Relaxed structures from a DFT study of one Fe atom on free-standing graphene with a divacancy whose 4 rim atoms are replaced by N

They can include metastable forms and reference structures, such as a clean host or a free molecule. Learned potentials proposed many of the starting structures, and made any amorphous part.

A slab (C66FeN4), relaxed in r2SCAN+rVV10:
71
Lattice="14.7285 0 0 -7.3642 12.7552 0 0 0 14" pbc="T T F"
Fe 14.727 0 6.988
C 9.231 0.338 6.988
C 11.735 0.278 6.987
C 4.263 0.383 6.992
C 6.744 0.356 6.992
N 1.831 0.467 6.99
C 11.76 1.713 6.99
N -0.513 1.82 6.99
C 1.881 1.838 6.992
C 4.309 1.796 6.996
C 6.771 1.769 6.999
C 9.254 1.755 6.995
C 10.504 2.438 6.996
C 0.649 2.549 6.992
C 3.092 2.526 6.996
C 5.543 2.485 7.002
C 8.014 2.467 7.002
C 12.99 2.451 6.992
C -1.802 3.885 6.996
C 0.638 3.942 6.994
C 3.085 3.933 7.001
C 5.541 3.9 7.009
C 8.005 3.881 7.01
C 10.471 3.864 7.003
C -0.602 4.631 6.995
C 1.861 4.639 6.998
C 4.314 4.615 7.008
C 6.77 4.594 7.014
C 9.235 4.581 7.01
C 11.686 4.591 7.001
C -3.066 6.02 7.003
C -0.622 6.044 6.998
C 1.837 6.045 7
C 4.297 6.022 7.009
C 6.757 6.005 7.015
C 9.217 6.006 7.011
C 3.064 6.734 7.004
C 5.524 6.71 7.012
C 7.983 6.712 7.012
C 10.427 6.736 7.006
C -1.856 6.75 7
C 0.605 6.75 6.998
C 3.047 8.14 6.998
C 5.5 8.116 7.005
C 7.963 8.125 7.006
C -4.325 8.165 7.001
C -1.873 8.175 6.998
C 0.592 8.161 6.995
C 4.276 8.822 6.998
C 6.723 8.813 7.002
C -3.109 8.893 6.998
C -0.643 8.874 6.995
C 1.82 8.855 6.993
C 9.164 8.87 7
C 4.269 10.23 6.99
C 6.712 10.206 6.994
C -5.629 10.304 6.994
C -3.143 10.318 6.993
C -0.653 10.289 6.991
C 1.818 10.271 6.987
C 5.481 10.917 6.99
N 7.875 10.935 6.991
C -4.399 11.043 6.992
C -1.892 11.002 6.991
C 0.59 10.986 6.987
C 3.052 10.959 6.985
N 5.53 12.289 6.987
C -1.869 12.418 6.991
C 0.618 12.4 6.987
C 3.098 12.372 6.985
C -4.374 12.477 6.991

A slab (C66N4), relaxed in r2SCAN+rVV10:
70
Lattice="14.7285 0 0 -7.3642 12.7552 0 0 0 14" pbc="T T F"
C 9.229 0.339 7.014
C 11.722 0.27 7.017
N 1.878 0.428 7.017
C 4.296 0.377 7.013
C 6.762 0.353 7.013
C 1.879 1.748 7.009
C 11.752 1.722 7.019
N -0.552 1.831 7.017
C 4.314 1.787 7.005
C 6.781 1.769 7.009
C 9.254 1.75 7.015
C 10.514 2.436 7.017
C 0.591 2.492 7.009
C 3.091 2.496 7
C 5.553 2.485 7.002
C 8.02 2.464 7.01
C 12.994 2.473 7.017
C -1.806 3.899 7.013
C 0.632 3.915 7
C 3.088 3.909 6.99
C 5.548 3.893 6.993
C 8.01 3.882 7.006
C 10.479 3.871 7.015
C -0.594 4.621 7.005
C 1.857 4.62 6.99
C 4.314 4.606 6.986
C 6.78 4.592 6.996
C 9.243 4.583 7.01
C 11.687 4.598 7.014
C -3.059 6.023 7.013
C -0.609 6.043 7.002
C 1.848 6.029 6.986
C 4.306 6.021 6.981
C 6.769 6.009 6.993
C 9.225 6.003 7.008
C -1.842 6.748 7.009
C 0.614 6.742 6.993
C 3.077 6.73 6.981
C 5.535 6.722 6.986
C 7.992 6.709 7.001
C 10.442 6.728 7.012
C 3.07 8.145 6.986
C 5.526 8.132 6.99
C 7.977 8.13 7.004
C -4.304 8.153 7.014
C -1.86 8.169 7.01
C 0.603 8.159 6.996
C 4.295 8.842 6.99
C 6.751 8.836 7
C -3.096 8.88 7.015
C -0.627 8.869 7.006
C 1.835 8.858 6.993
C 9.189 8.852 7.012
C -5.611 10.278 7.017
C -3.131 10.315 7.017
C -0.637 10.287 7.01
C 1.83 10.266 7.002
C 4.292 10.255 7
C 6.792 10.259 7.009
N 7.935 10.92 7.018
C -4.369 11.03 7.019
C -1.871 11.001 7.015
C 0.602 10.982 7.008
C 3.069 10.964 7.005
C 5.505 11.003 7.009
N 5.505 12.323 7.018
C -1.846 12.412 7.014
C 0.622 12.398 7.012
C 3.087 12.374 7.012
C -4.339 12.481 7.017
